Relaxed structures: amorphous SiO2/HfO2 with an oxide layer of 75% Ba and 25% Te

Each slab has the added oxide between SiO2 below and HfO2 above. Learned potentials melted, quenched and relaxed it. DFT then relaxed only its middle, for up to 12 steps.

A slab (Ba6Hf24O106Si24Te2), relaxed in r2SCAN:
162
Lattice="10.5 0 0 0 10.5 0 0 0 30" pbc="T T F"
O 1.267 0.123 5.363
O 2.345 2.781 5.535
O 0.49 7.967 5.467
O 6.557 0.323 5.557
O 9.202 10.196 5.604
O 3.813 0.568 5.675
O 9.549 5.747 5.856
Si 0.176 9.542 5.935
Si 2.338 1.19 5.992
O 1.743 5.409 6.02
O 5.148 8.707 5.964
O 7.135 4.186 6.181
O 4.388 4.452 6.248
Si 5.132 10.328 6.22
Si 0.481 6.482 6.253
O 7.004 6.656 6.276
Si 2.765 4.144 6.39
Si 7.849 10.387 6.488
Si 8.097 5.47 6.556
Si 6.256 7.944 6.895
Si 5.749 4.013 7.071
O 7.51 8.94 7.159
O 0.181 9.492 7.549
O 1.971 1.234 7.576
O 5.652 2.505 7.625
O 7.8 0.941 7.75
O 5.297 0.058 7.846
O 0.517 6.892 7.827
O 2.685 3.723 7.96
O 8.501 5.274 8.132
O 5.387 7.601 8.226
Si 6.307 1.23 8.397
O 5.978 4.854 8.462
Si 0.326 8.301 8.617
Si 2.272 2.344 8.706
Si 7.359 5.125 9.249
O 9.562 8.255 9.554
O 1.693 8.531 9.587
O 3.371 1.767 9.71
O 0.952 2.744 9.653
Si 5.832 7.44 9.756
O 6.352 1.27 9.996
O 7.17 6.526 10.01
O 7.796 3.943 10.227
O 6.149 8.876 10.404
O 4.655 6.7 10.565
Ba 9.141 10.384 10.63
Si 1.997 8.876 11.187
Si 3.128 1.293 11.251
Si 0.835 3.252 11.263
O 3.001 10.187 11.29
Si 6.016 1.356 11.616
O 9.684 3.082 11.717
Si 8.097 3.528 11.766
O 1.292 4.652 11.784
O 4.51 1.831 11.937
O 1.807 2.011 11.89
Ba 9.87 6.754 11.882
O 0.599 9.144 11.882
O 2.808 7.66 12.037
Si 6.53 8.952 12.023
O 7.263 2.214 12.146
Si 4.312 7.023 12.11
O 8.044 8.604 12.187
O 6.226 10.487 12.374
O 7.408 4.694 12.674
O 5.34 8.118 12.766
O 4.698 5.716 13.02
Si 6.098 5.002 13.732
Te 0.008 0.728 13.808
O 9.544 6.55 14.348
O 8.74 0.415 14.526
O 5.462 3.759 14.457
O 0.634 2.28 14.625
O 6.782 6.099 14.71
Ba 2.63 4.342 14.829
O 1.049 10.062 14.799
O 7.742 8.365 15.083
Si 8.228 6.79 15.22
Si 7.97 9.908 15.622
O 6.488 10.453 15.843
Ba 5.018 8.236 15.899
Ba 0.627 7.847 16.361
Ba 5.862 2.288 16.567
O 2.969 2.383 16.604
O 3.045 6.304 16.558
Te 1.684 0.981 16.698
O 8.518 6.383 16.74
O 2.86 9.996 16.79
O 8.977 9.807 16.857
O 4.535 4.369 18.405
O 4.537 8.114 18.411
O 4.469 1.036 18.631
O 7.248 1.17 18.614
O 7.252 4.382 18.59
O 2.018 4.482 18.637
O 9.761 4.458 18.619
Hf 3.266 6.194 18.586
O 2.01 8.008 18.64
O 9.818 7.979 18.604
O 7.285 8.066 18.636
O 1.948 1.045 18.66
O 9.764 1.132 18.682
Hf 8.559 6.239 18.817
Hf 8.619 9.76 18.889
Hf 3.331 2.823 18.999
Hf 3.353 9.712 18.973
Hf 8.622 2.801 19.139
Hf 5.899 4.539 20.084
O 4.772 6.26 20.092
Hf 5.921 7.99 20.089
Hf 0.588 1.026 20.241
Hf 5.927 1.007 20.16
Hf 0.667 4.565 20.162
Hf 0.672 7.956 20.175
O 4.791 2.801 20.406
O 9.993 6.253 20.361
O 4.806 9.728 20.383
O 10.049 9.753 20.367
O 7.286 6.24 20.527
O 2.042 6.255 20.548
O 2.067 2.742 20.599
O 10.036 2.803 20.575
O 2.078 9.798 20.584
O 7.32 9.834 20.565
O 7.302 2.769 20.663
O 0.917 1.021 22.274
O 6.163 1.027 22.279
O 0.908 4.525 22.278
O 6.16 4.521 22.265
O 0.91 8.015 22.28
O 6.163 8.016 22.273
O 3.441 1.019 22.473
O 8.689 1.023 22.468
O 3.434 4.521 22.466
O 8.687 4.523 22.477
O 3.438 8.019 22.468
O 8.688 8.024 22.48
Hf 2.324 2.77 22.757
Hf 7.573 2.773 22.758
Hf 2.32 6.27 22.762
Hf 7.575 6.272 22.758
Hf 2.325 9.769 22.759
Hf 7.576 9.773 22.763
Hf 4.911 4.52 23.849
Hf 4.909 1.02 23.862
Hf 10.16 1.023 23.857
Hf 10.158 4.522 23.865
Hf 4.909 8.018 23.855
Hf 10.161 8.021 23.867
O 0.953 2.774 24.23
O 6.203 2.777 24.23
O 0.952 6.273 24.239
O 6.202 6.267 24.226
O 0.954 9.772 24.23
O 6.202 9.77 24.231
O 3.762 2.772 24.283
O 9.011 2.771 24.287
O 3.762 6.27 24.282
O 9.011 6.273 24.292
O 3.763 9.768 24.286
O 9.014 9.779 24.291

A slab (Ba6Hf24O106Si24Te2), relaxed in r2SCAN:
162
Lattice="10.5 0 0 0 10.5 0 0 0 30" pbc="T T F"
O 7.506 3.908 5.149
O 5.923 6.235 5.339
O 10.264 2.8 5.426
Si 8.931 3.667 5.935
Si 6.281 4.722 5.91
O 4.933 3.802 5.982
O 3.517 6.931 5.968
O 5.306 8.948 5.981
O 1.143 0.468 6.056
O 2.437 2.69 6.063
O 9.44 5.187 6.245
Si 5.055 7.336 6.204
O 4.754 1.205 6.274
Si 0.943 2.064 6.342
O 1.452 8.335 6.463
Si 3.985 2.627 6.611
O 1.377 5.684 6.787
Si 4.836 10.209 6.939
Si 2.263 7.018 6.971
Si 1.723 9.815 7.041
O 8.547 2.899 7.318
O 6.855 5.044 7.399
O 3.308 9.922 7.366
Si 10.419 5.594 7.466
O 5.298 7.05 7.791
O 0.447 2.175 7.911
O 3.798 2.827 8.216
O 10.167 6.987 8.243
O 5.816 10.239 8.245
Si 6.586 6.3 8.384
O 7.691 7.498 8.449
Si 9.658 3 8.496
O 1.031 9.946 8.463
O 10.247 4.505 8.648
O 2.628 7.058 8.551
Si 9.036 7.456 9.314
O 9.362 8.968 9.722
Si 5.739 0.094 9.813
O 9.355 2.145 9.792
O 6.308 5.691 9.795
Si 4.045 2.759 9.856
Si 0.387 9.495 9.863
O 4.787 1.357 10.091
Si 2.283 7.124 10.139
O 7.232 0.539 10.22
O 7.253 3.168 10.501
O 1.236 8.29 10.497
O 2.586 2.629 10.562
O 8.745 6.45 10.55
Si 8.069 1.82 10.675
O 1.637 5.745 10.67
O 4.889 3.876 10.843
O 5.292 9.435 10.822
Si 6.489 4.505 10.876
O 0.3 0.151 10.958
O 3.616 7.476 10.971
Si 4.332 8.634 11.877
O 8.639 1.43 12.119
Si 2.122 2.563 12.127
O 7.28 5.322 12.158
Si 1.151 5.441 12.219
Si 8.526 5.957 12.224
Si 10.158 0.785 12.295
O 10.023 5.119 12.322
O 0.618 2.087 12.463
O 3.273 9.653 12.627
O 2.042 4.098 12.653
O 5.252 7.895 12.937
O 3.144 1.76 13.069
Ba 4.497 5.463 13.208
O 1.799 6.525 13.153
O 8.547 7.202 13.204
Ba 7.299 9.643 13.62
O 10.002 10.426 13.603
Si 3.519 0.314 13.817
O 5.028 0.351 14.297
Ba 0.653 8.249 14.404
O 8.591 4.243 15.009
O 2.489 0.063 15.077
O 7.487 1.674 15.058
Ba 10.371 2.408 15.152
Te 7.014 3.449 15.441
Te 4.445 8.066 15.544
O 4.594 6.219 15.657
O 6.225 8.573 15.959
O 0.847 7.1 16.531
Ba 5.815 0.596 16.901
O 0.622 1.024 17.247
O 3.679 8.793 17.178
Hf 2.389 0.176 17.252
O 7.016 3.133 17.301
O 0.418 3.936 17.268
O 3.47 1.702 17.698
Hf 0.886 5.849 17.966
Ba 7.474 7.832 18.405
Hf 0.179 2.518 18.661
O 5.26 6.83 18.938
O 2.475 4.42 19.005
O 9.753 6.368 19.015
O 9.068 1.26 19.103
O 5.71 1.659 19.146
O 2.373 9.832 19.056
O 5.453 9.526 19.165
O 5.572 4.138 19.342
O 2.066 6.97 19.295
Hf 3.912 2.961 19.435
O 9.173 3.76 19.415
Hf 7.278 2.91 19.506
Hf 3.859 8.182 19.453
O 1.669 2.127 19.946
O 7.446 6.634 20.573
Hf 5.591 0.299 20.698
Hf 9.071 5.389 20.659
Hf 2.349 5.533 20.744
Hf 5.649 5.71 20.659
Hf 2.165 0.33 20.801
Hf 8.853 0.261 20.868
O 3.931 1.509 20.873
O 7.322 1.565 21.065
O 3.933 6.839 21.06
O 7.423 9.473 21.111
O 3.849 4.216 21.221
O 7.352 4.211 21.189
O 0.46 4.793 21.223
O 3.825 9.502 21.22
O 0.286 10.004 21.175
O 2.116 0.259 22.892
O 5.617 0.263 22.892
O 9.117 0.258 22.893
O 2.115 5.506 22.876
O 5.613 5.51 22.875
O 9.119 5.507 22.879
O 2.116 2.977 23.077
O 5.618 2.981 23.079
O 9.12 2.977 23.075
O 2.115 8.232 23.084
O 5.617 8.235 23.087
O 9.115 8.231 23.083
Hf 0.368 4.093 23.358
Hf 3.866 4.093 23.358
Hf 7.37 4.093 23.356
Hf 0.366 9.345 23.375
Hf 3.866 9.345 23.374
Hf 7.367 9.347 23.377
Hf 2.117 1.509 24.474
Hf 5.618 1.511 24.474
Hf 9.119 1.511 24.474
Hf 2.115 6.752 24.465
Hf 5.615 6.753 24.465
Hf 9.116 6.755 24.467
O 3.868 0.211 24.85
O 0.369 5.457 24.835
O 3.865 5.456 24.833
O 7.364 5.458 24.829
O 0.37 0.212 24.851
O 7.367 0.213 24.851
O 0.366 2.655 24.893
O 3.866 2.654 24.89
O 7.37 2.656 24.889
O 0.364 7.899 24.896
O 3.864 7.897 24.895
O 7.367 7.899 24.898

A slab (Ba6Hf24O106Si24Te2), relaxed in r2SCAN:
162
Lattice="10.5 0 0 0 10.5 0 0 0 30" pbc="T T F"
O 0.204 5.249 5.418
O 2.096 7.242 5.552
O 9.776 2.42 5.673
O 7.091 1.838 5.819
O 10 7.893 5.774
O 7.37 8.236 5.757
O 4.869 7.239 5.888
O 8.949 10.359 5.882
Si 0.604 6.722 6.039
Si 8.625 1.405 6.305
Si 10.411 3.842 6.255
O 4.255 3.054 6.423
Si 3.409 7.758 6.396
Si 8.78 8.806 6.355
O 3.461 9.398 6.421
Si 6.324 7.329 6.609
Si 5.748 2.313 6.706
O 1.421 3.504 6.838
O 7.015 5.874 6.798
O 5.224 0.851 7.227
O 9.135 4.276 7.168
Si 2.862 2.906 7.345
O 2.651 1.291 7.414
Si 3.783 0.12 7.452
O 6.499 3.457 7.578
Si 7.624 4.631 7.622
O 0.657 6.54 7.656
O 8.755 1.414 7.948
O 3.221 7.095 7.874
O 8.639 8.682 8.004
O 6.136 8.044 8.073
Si 1.826 6.92 8.698
O 3.176 3.6 8.803
O 3.758 9.966 8.913
Si 7.291 8.768 8.963
O 7.843 4.937 9.186
O 7.026 10.352 9.211
O 1.576 8.424 9.348
Si 8.123 1.044 9.387
O 1.374 0.654 9.751
O 1.863 5.711 9.762
Si 2.332 9.802 9.779
O 10.064 2.962 10.007
O 7.555 2.426 10.09
Si 8.567 3.764 10.19
Si 2.84 4.441 10.176
O 9.339 0.492 10.291
O 7.469 7.944 10.323
Si 0.144 1.459 10.497
O 4.152 5.238 10.768
O 2.373 3.384 11.267
O 2.914 9.721 11.274
O 8.649 4.566 11.56
Si 7.129 7.61 11.862
O 0.453 1.426 12.104
Ba 4.442 1.421 12.116
O 5.866 6.635 12.092
Si 4.338 6.01 12.195
O 3.44 7.389 12.355
Si 2.66 8.8 12.636
O 6.788 9.031 12.588
O 8.363 6.932 12.65
Si 8.873 5.389 12.962
O 8.839 2.392 13.123
O 1.185 8.748 13.109
O 9.091 10.24 13.216
Si 9.901 1.13 13.329
O 4.11 5.113 13.492
O 10.334 5.479 13.545
O 3.668 9.746 13.594
O 6.731 0.852 13.697
Ba 1.581 3.719 13.655
Si 7.561 9.946 13.735
O 7.83 4.728 14.052
Te 7.379 2.788 14.306
O 3.61 1.842 14.465
O 0.165 1.315 14.71
Ba 5.313 7.742 14.773
Ba 10.413 7.92 15.067
O 7.625 9.124 15.096
Te 3.213 0.131 15.333
O 2.705 8.439 15.665
O 8.317 2.35 15.831
O 4.877 10.21 15.961
Ba 3.976 3.989 16.398
O 4.217 6.487 16.599
Hf 10.07 1.409 16.75
O 1.623 6.388 16.906
Si 2.915 7.387 16.864
O 0.186 9.989 16.875
O 1.195 2.499 16.955
Ba 6.855 9.732 17.701
O 8.306 1.429 18.259
O 8.188 7.467 18.393
O 2.874 8.216 18.359
O 5.419 1.405 18.481
O 2.726 4.335 18.568
O 5.471 4.406 18.579
O 7.994 4.439 18.618
O 5.548 7.654 18.616
Hf 1.161 9.687 18.649
O 0.174 1.054 18.763
O 0.208 4.364 18.76
O 0.308 7.833 18.766
Hf 1.358 6.017 18.931
O 2.667 0.542 18.977
Hf 1.487 2.68 19.037
Hf 6.848 2.764 18.993
Hf 6.854 6.132 19.032
Hf 4.276 7.825 20.048
Hf 4.268 1.055 20.085
Hf 4.095 4.438 20.14
Hf 9.253 7.906 20.098
O 8.244 9.694 20.077
Hf 9.233 0.913 20.193
Hf 9.309 4.418 20.233
O 2.934 6.23 20.2
O 3.002 2.691 20.401
O 8.135 2.65 20.539
O 0.29 9.719 20.544
O 4.977 9.69 20.528
O 5.511 2.762 20.643
O 0.146 6.125 20.634
O 5.438 6.14 20.64
O 8.117 6.17 20.583
O 0.195 2.706 20.663
O 4.264 0.935 22.292
O 9.515 0.936 22.291
O 4.264 4.435 22.294
O 9.515 4.434 22.288
O 4.265 7.934 22.29
O 9.514 7.94 22.29
O 1.543 0.939 22.485
O 6.793 0.932 22.491
O 1.543 4.438 22.487
O 6.791 4.431 22.487
O 1.542 7.94 22.482
O 6.792 7.936 22.488
Hf 0.429 2.688 22.773
Hf 5.677 2.682 22.777
Hf 0.428 6.19 22.77
Hf 5.678 6.184 22.775
Hf 0.426 9.689 22.771
Hf 5.678 9.685 22.776
Hf 3.012 0.936 23.877
Hf 8.266 0.934 23.879
Hf 3.014 4.437 23.878
Hf 8.265 4.433 23.874
Hf 3.012 7.938 23.874
Hf 8.265 7.937 23.876
O 9.56 2.688 24.247
O 4.311 6.189 24.25
O 9.561 6.189 24.244
O 4.303 9.685 24.244
O 9.556 9.689 24.246
O 1.867 2.689 24.302
O 4.309 2.685 24.25
O 7.118 2.685 24.304
O 1.868 6.19 24.297
O 7.12 6.184 24.299
O 1.862 9.689 24.301
O 7.114 9.685 24.309

A slab (Ba6Hf24O106Si24Te2), relaxed in r2SCAN:
162
Lattice="10.5 0 0 0 10.5 0 0 0 30" pbc="T T F"
O 7.592 0.254 5.368
O 5.003 0.852 5.358
O 8.409 8.034 5.373
O 2.281 0.068 5.644
O 10.147 10.115 5.594
O 7.334 5.437 5.745
O 4.732 4.597 5.808
O 6.743 2.852 5.913
Si 8.635 9.6 5.895
Si 6.46 1.243 6.028
O 3.147 2.494 6.111
O 2.041 4.934 6.082
Si 3.574 0.929 6.157
O 9.927 5.965 6.178
Si 8.407 6.592 6.204
Si 6.264 4.363 6.363
Si 3.355 4.049 6.496
Si 0.918 10.482 6.542
Si 0.693 5.272 6.949
O 0.814 1.424 7.265
O 8.428 9.501 7.505
O 3.861 0.274 7.632
O 6.341 0.931 7.621
O 0.218 3.897 7.614
O 7.872 6.981 7.696
O 0.94 9.397 7.746
O 5.873 8.886 7.812
O 6.105 4.55 7.995
O 3.555 4.084 8.122
O 1.153 6.205 8.177
Si 7.405 8.448 8.2
Si 5.293 10.36 8.273
Si 0.314 2.493 8.355
O 9.287 2.164 8.748
Si 4.897 4.13 9.036
Si 0.51 9.399 9.347
O 9.683 10.287 9.629
O 1.242 2.541 9.678
Si 0.915 6.523 9.71
O 5.343 2.791 9.812
O 0.107 7.906 9.775
O 7.544 8.431 9.81
O 5.143 10.326 9.874
Si 9.047 1.205 10.011
O 4.667 5.271 10.136
O 2.352 6.603 10.388
O 1.686 9.878 10.363
O 7.523 1.379 10.491
O 0.025 5.418 10.49
O 4.573 7.822 10.56
Si 3.857 6.423 10.909
Si 6.41 2.528 11.015
Si 4.91 9.296 11.111
O 9.941 1.638 11.335
Si 0.956 2.279 11.253
O 7.244 3.917 11.329
Si 7.562 8.152 11.424
O 7.231 6.565 11.677
O 2.153 1.424 11.879
Si 2.162 10.273 11.9
O 6.28 9.104 11.973
Si 0.154 5.02 12.054
O 3.727 9.841 12.056
O 0.85 3.579 12.169
O 5.803 1.936 12.342
O 8.787 8.687 12.261
Si 7.582 5.14 12.353
O 3.792 6.001 12.461
O 9.183 5.083 12.714
O 1.132 5.98 12.88
Ba 7.959 0.592 13.133
O 1.277 9.841 13.137
Si 2.643 5.954 13.662
O 6.801 4.925 13.774
Ba 10.419 7.936 14.179
Ba 4.671 3 14.351
O 2.579 7.345 14.419
O 2.817 4.635 14.528
O 9.646 10.418 15.062
Te 0.697 0.93 15.198
O 7.255 1.825 15.255
O 8.106 7.178 15.266
Te 6.888 5.847 15.617
O 8.079 4.561 16.374
O 0.043 2.106 16.542
Ba 7.338 9.559 16.487
Ba 3.07 8.208 16.593
O 1.341 10.42 16.652
O 5.508 3.913 16.825
Hf 7.164 2.654 16.961
O 5.738 7.656 17.13
O 5.824 1.132 17.331
O 0.82 7.275 17.307
Ba 0.153 4.655 17.498
Hf 10.478 0.805 18.291
O 8.692 1.99 18.341
O 9.155 9.585 18.512
O 3.86 6.137 18.647
Hf 5.016 4.331 18.702
O 9.223 6.393 18.732
O 3.86 2.567 18.791
O 3.998 9.51 18.82
Hf 10.485 7.998 18.894
O 6.468 9.573 18.886
Hf 5.214 0.773 19.147
Hf 5.448 7.72 19.076
O 6.472 3.03 19.218
O 1.112 9.849 19.225
O 6.391 5.755 19.255
O 0.999 2.033 19.354
O 1.603 4.525 19.828
O 1.536 7.595 20.176
Hf 8.066 2.413 20.293
Hf 2.567 2.75 20.274
Hf 2.75 6.024 20.33
Hf 8.079 6.166 20.295
Hf 2.694 9.407 20.319
Hf 7.929 9.612 20.304
O 6.857 7.835 20.549
O 6.68 0.848 20.573
O 3.644 0.802 20.732
O 9.268 0.774 20.744
O 8.86 4.271 20.729
O 4.041 4.341 20.766
O 4.034 7.796 20.788
O 9.323 7.937 20.793
O 2.789 2.567 22.428
O 8.038 2.57 22.439
O 2.787 6.071 22.432
O 8.034 6.072 22.445
O 2.785 9.562 22.428
O 8.032 9.565 22.441
O 0.065 2.568 22.633
O 5.318 2.566 22.629
O 0.063 6.068 22.633
O 5.317 6.066 22.626
O 0.061 9.563 22.637
O 5.314 9.563 22.634
Hf 4.205 0.814 22.911
Hf 9.453 0.815 22.923
Hf 4.203 4.315 22.911
Hf 9.451 4.316 22.926
Hf 4.2 7.814 22.914
Hf 9.447 7.816 22.927
Hf 1.543 2.564 24.016
Hf 6.788 2.564 24.023
Hf 1.538 6.064 24.019
Hf 6.782 6.065 24.026
Hf 1.541 9.562 24.018
Hf 6.786 9.563 24.026
O 0.396 0.816 24.445
O 2.836 0.812 24.382
O 5.641 0.816 24.445
O 8.083 0.817 24.394
O 0.395 4.318 24.447
O 2.836 4.311 24.385
O 5.639 4.318 24.442
O 8.082 4.312 24.4
O 0.394 7.812 24.45
O 2.836 7.817 24.392
O 5.639 7.812 24.445
O 8.082 7.82 24.406

A slab (Ba6Hf24O106Si24Te2), relaxed in r2SCAN:
162
Lattice="10.5 0 0 0 10.5 0 0 0 30" pbc="T T F"
O 1.678 7.81 5.201
O 2.26 10.498 5.434
O 1.025 2.388 5.644
O 1.518 5.007 5.699
O 9.948 6.637 5.666
O 4.038 8.484 5.853
O 7.526 5.428 5.972
Si 1.042 6.544 5.983
Si 2.509 8.99 5.959
Si 2.102 1.363 6.309
O 3.497 2.172 6.299
O 5.216 6.1 6.334
O 5.747 3.474 6.374
Si 0.705 3.779 6.419
O 9.637 4.157 6.392
O 5.687 0.768 6.459
Si 9.001 5.64 6.521
Si 6.244 4.941 6.82
Si 4.978 2.168 6.913
Si 4.938 7.596 6.862
O 6.199 8.6 7.134
O 2.074 9.091 7.512
O 1.365 6.654 7.582
Si 6.011 10.142 7.6
O 1.629 1.094 7.858
O 0.963 3.523 8.021
O 8.922 6.267 8.012
O 4.189 7.248 8.23
O 7.383 0.137 8.268
O 9.574 1.588 8.317
O 6.573 4.87 8.427
Si 1.471 7.997 8.507
O 4.911 2.234 8.557
O 4.709 10.22 8.626
Si 0.591 2.062 8.661
O 10.448 8.305 8.934
Si 8.236 1.189 9.136
Si 9.099 7.321 9.246
O 7.553 2.653 9.287
Si 4.76 0.999 9.64
Si 6.8 3.975 9.751
Si 3.896 7.233 9.808
O 7.887 8.12 9.751
O 2.344 7.849 9.886
O 0.918 1.952 10.225
O 3.692 5.7 10.304
O 6.098 0.895 10.514
O 3.406 1.057 10.516
O 9.81 6.404 10.483
O 8.499 0.536 10.613
O 5.448 3.756 10.665
O 7.722 4.796 10.755
O 4.843 7.988 10.86
Si 2.24 1.945 11.242
O 2.838 3.472 11.249
Si 4.14 4.451 11.261
Ba 0.132 9.813 11.442
Si 8.885 5.535 11.544
Si 7.115 0.148 11.645
Ba 1.421 6.005 12.096
O 9.889 4.582 12.326
O 8.021 9.297 12.266
Si 4.985 8.6 12.378
O 5.65 10.052 12.364
O 1.62 1.293 12.54
O 8.264 6.615 12.581
O 7.497 1.262 12.83
O 4.235 5.051 12.761
O 3.479 8.626 12.957
Si 7.675 7.981 13.163
O 6.049 7.757 13.32
O 1.058 8.508 13.904
O 2.011 4.319 13.991
Ba 10.293 2.817 14.086
Si 3.4 5.061 14.224
Te 6.359 1.522 14.354
Si 2.665 8.27 14.36
O 3.005 6.66 14.469
O 8.428 8.17 14.603
O 7.611 2.682 15.013
O 4.407 4.508 15.348
O 6.719 0.123 15.51
Hf 10.156 8.673 15.487
O 3.098 9.162 15.595
O 10.473 0.245 15.922
O 9.802 4.117 16.248
O 0.616 7.258 16.287
Ba 6.432 8.367 16.762
Ba 2.592 0.692 16.934
Ba 7.349 4.307 16.899
O 2.019 4.564 17.188
Hf 0.221 5.506 17.157
O 8.965 9.184 17.202
Hf 3.925 4.447 17.333
Te 9.121 0.534 17.396
O 8.736 6.47 17.525
O 5.11 6.116 17.614
O 4.687 2.563 17.701
O 0.047 0.596 18.683
O 7.192 10.463 18.869
O 4.012 0.12 18.971
O 7.262 2.638 19.109
Hf 5.663 1.416 19.157
O 10.466 5.458 19.178
O 3.824 4.766 19.344
O 7.057 5.217 19.368
Hf 8.63 6.572 19.496
Hf 5.182 6.367 19.642
O 6.713 7.749 19.644
O 3.887 7.805 20.105
O 9.119 8.272 20.298
O 1.691 2.724 20.478
Hf 0.199 1.104 20.644
O 9.542 2.75 20.636
Hf 7.545 9.413 20.606
O 5.248 2.612 20.724
Hf 7.181 3.804 20.729
Hf 3.724 9.628 20.691
Hf 0.275 4.323 20.793
Hf 3.462 3.688 20.916
O 5.575 10.368 21.136
O 1.96 0.071 21.193
O 8.888 5.245 21.231
O 8.993 0.231 21.265
O 2.057 5.157 21.337
O 5.474 5.168 21.31
O 0.247 4.029 22.912
O 3.745 4.027 22.908
O 7.247 4.027 22.91
O 0.247 9.283 22.896
O 3.747 9.277 22.897
O 7.244 9.28 22.898
O 0.246 1.308 23.093
O 3.746 1.303 23.092
O 7.246 1.304 23.096
O 0.247 6.554 23.092
O 3.747 6.551 23.103
O 7.247 6.552 23.102
Hf 1.995 0.189 23.379
Hf 5.495 0.187 23.378
Hf 8.996 0.19 23.378
Hf 1.996 5.437 23.392
Hf 5.496 5.437 23.393
Hf 8.997 5.436 23.394
Hf 0.247 2.77 24.492
Hf 3.746 2.769 24.488
Hf 7.246 2.769 24.49
Hf 0.247 8.024 24.479
Hf 3.747 8.026 24.485
Hf 7.247 8.026 24.484
O 8.993 9.316 24.847
O 1.996 1.62 24.91
O 5.495 1.621 24.908
O 8.996 1.62 24.912
O 1.997 4.063 24.864
O 5.495 4.063 24.863
O 8.995 4.062 24.866
O 1.992 6.875 24.914
O 5.497 6.876 24.917
O 9 6.877 24.914
O 1.995 9.315 24.85
O 5.494 9.316 24.851

A slab (Ba6Hf24O106Si24Te2), relaxed in r2SCAN:
162
Lattice="10.5 0 0 0 10.5 0 0 0 30" pbc="T T F"
O 5.72 2.302 5.332
O 0.426 2.668 5.267
O 3.056 2.138 5.389
O 8.345 2.953 5.42
O 6.562 4.777 5.898
Si 6.883 3.196 6.027
Si 9.728 3.36 6.128
Si 4.426 1.811 6.18
Si 1.737 2.535 6.223
O 4.343 6.039 6.222
O 10.031 4.957 6.253
O 3.531 8.483 6.3
O 1.696 6.511 6.401
O 4.562 0.267 6.557
Si 3.181 6.99 6.802
Si 5.746 5.693 6.947
O 1.871 3.975 6.991
Si 0.891 5.282 7.093
O 1.403 1.349 7.299
O 6.633 6.939 7.435
Si 4.098 9.515 7.423
O 4.299 2.592 7.603
O 6.863 2.815 7.622
O 9.836 2.84 7.682
O 9.449 0.381 8.157
Si 0.095 1.511 8.255
O 5.412 4.876 8.308
O 5.341 8.984 8.312
Si 5.512 3.273 8.422
O 3.284 7.019 8.437
O 7.892 8.933 8.484
O 0.522 5.616 8.631
Si 6.588 8.017 8.639
O 2.936 9.624 8.575
Si 8.596 10.115 9.314
O 1.097 7.901 9.364
Si 2.706 8.222 9.42
O 0.618 1.772 9.749
O 9.126 6.964 9.945
O 5.444 2.9 9.961
Si 0.227 6.654 9.977
O 7.484 0.548 10.057
O 6.562 7.215 10.067
O 3.201 1.543 10.355
O 7.961 4.805 10.498
O 9.525 9.633 10.54
Si 7.832 6.452 10.735
Si 1.717 1.15 10.784
O 3.409 7.997 10.825
O 1.565 10.037 10.838
Te 9.545 3.855 10.998
Si 4.462 2.273 11.108
O 0.331 5.257 11.065
Si 0.289 9.22 11.453
Si 7.014 0.749 11.614
O 0.408 7.615 11.647
O 5.4 1.042 11.66
Ba 3.219 5.595 11.893
O 7.78 2.143 12.09
O 1.193 1.707 12.21
O 3.967 3.312 12.159
O 7.715 6.639 12.349
O 7.224 10.063 12.631
Ba 4.582 9.207 12.743
O 9.25 4.009 12.885
O 0.152 9.871 12.973
O 6.626 4.337 13.081
Si 7.8 3.239 13.31
Si 6.657 5.937 13.431
O 5.219 6.606 13.403
Si 1.243 0.617 13.505
O 2.699 0.041 13.666
O 2.184 6.044 14.345
Ba 10.392 7.312 14.393
O 0.481 1.385 14.68
Ba 8.654 0.088 14.797
O 7.778 2.61 14.757
O 7.401 5.898 14.891
O 4.015 4.503 15.718
Te 3.455 6.273 15.697
O 8.034 8.298 15.723
O 0.791 9.1 15.866
Ba 1.558 3.204 16.013
Si 7.701 6.849 16.233
Ba 6.317 3.728 16.512
O 9.044 6.103 16.865
O 2.072 0.843 17.031
Si 0.867 10.204 16.974
O 2.175 6.01 17.088
O 9.877 0.404 17.219
O 6.411 6.546 17.195
O 1.215 9.619 18.548
O 7.551 2.042 18.648
O 4.316 2.104 18.657
O 0.635 4.454 18.715
O 7.563 4.698 18.781
O 4.291 4.83 18.846
Hf 9.46 5.762 18.807
O 4.124 7.278 18.818
O 7.49 10.04 18.85
O 4.277 10.083 18.871
Hf 9.206 0.845 19.04
Hf 2.587 0.865 19.021
O 0.626 1.659 19.142
Hf 2.438 6.088 19.13
Hf 5.919 6.157 19.136
Hf 5.884 0.867 19.256
O 0.458 7.052 19.301
O 8.154 7.171 19.469
Hf 4.206 3.479 20.327
Hf 0.865 8.736 20.32
Hf 4.162 8.682 20.317
Hf 0.649 3.289 20.364
Hf 7.646 3.463 20.365
Hf 7.582 8.777 20.382
O 2.538 2.332 20.497
O 5.899 7.619 20.547
O 9.274 2.248 20.588
O 2.479 7.556 20.64
O 9.495 9.82 20.601
O 5.923 2.299 20.667
O 2.419 4.817 20.767
O 9.412 4.798 20.756
O 5.963 4.859 20.835
O 2.428 10.104 20.773
O 5.907 10.111 20.866
O 0.683 3.679 22.478
O 4.185 3.679 22.475
O 7.692 3.677 22.478
O 0.682 8.93 22.467
O 4.184 8.931 22.468
O 7.688 8.926 22.47
O 0.682 0.957 22.662
O 4.186 0.957 22.664
O 7.686 0.954 22.659
O 0.681 6.204 22.67
O 4.182 6.203 22.671
O 7.685 6.203 22.67
Hf 2.432 10.343 22.948
Hf 9.434 10.337 22.948
Hf 2.43 5.09 22.96
Hf 5.933 5.091 22.962
Hf 9.433 5.086 22.965
Hf 5.934 10.34 22.951
Hf 0.682 2.422 24.057
Hf 4.185 2.426 24.057
Hf 7.686 2.419 24.057
Hf 0.681 7.678 24.054
Hf 4.181 7.679 24.054
Hf 7.684 7.676 24.056
O 2.435 3.716 24.432
O 5.932 3.717 24.431
O 9.434 3.714 24.44
O 2.43 8.97 24.42
O 5.929 8.971 24.426
O 9.433 8.969 24.426
O 2.433 1.275 24.476
O 5.938 1.275 24.48
O 9.432 1.27 24.478
O 2.43 6.529 24.484
O 5.933 6.531 24.484
O 9.431 6.527 24.487
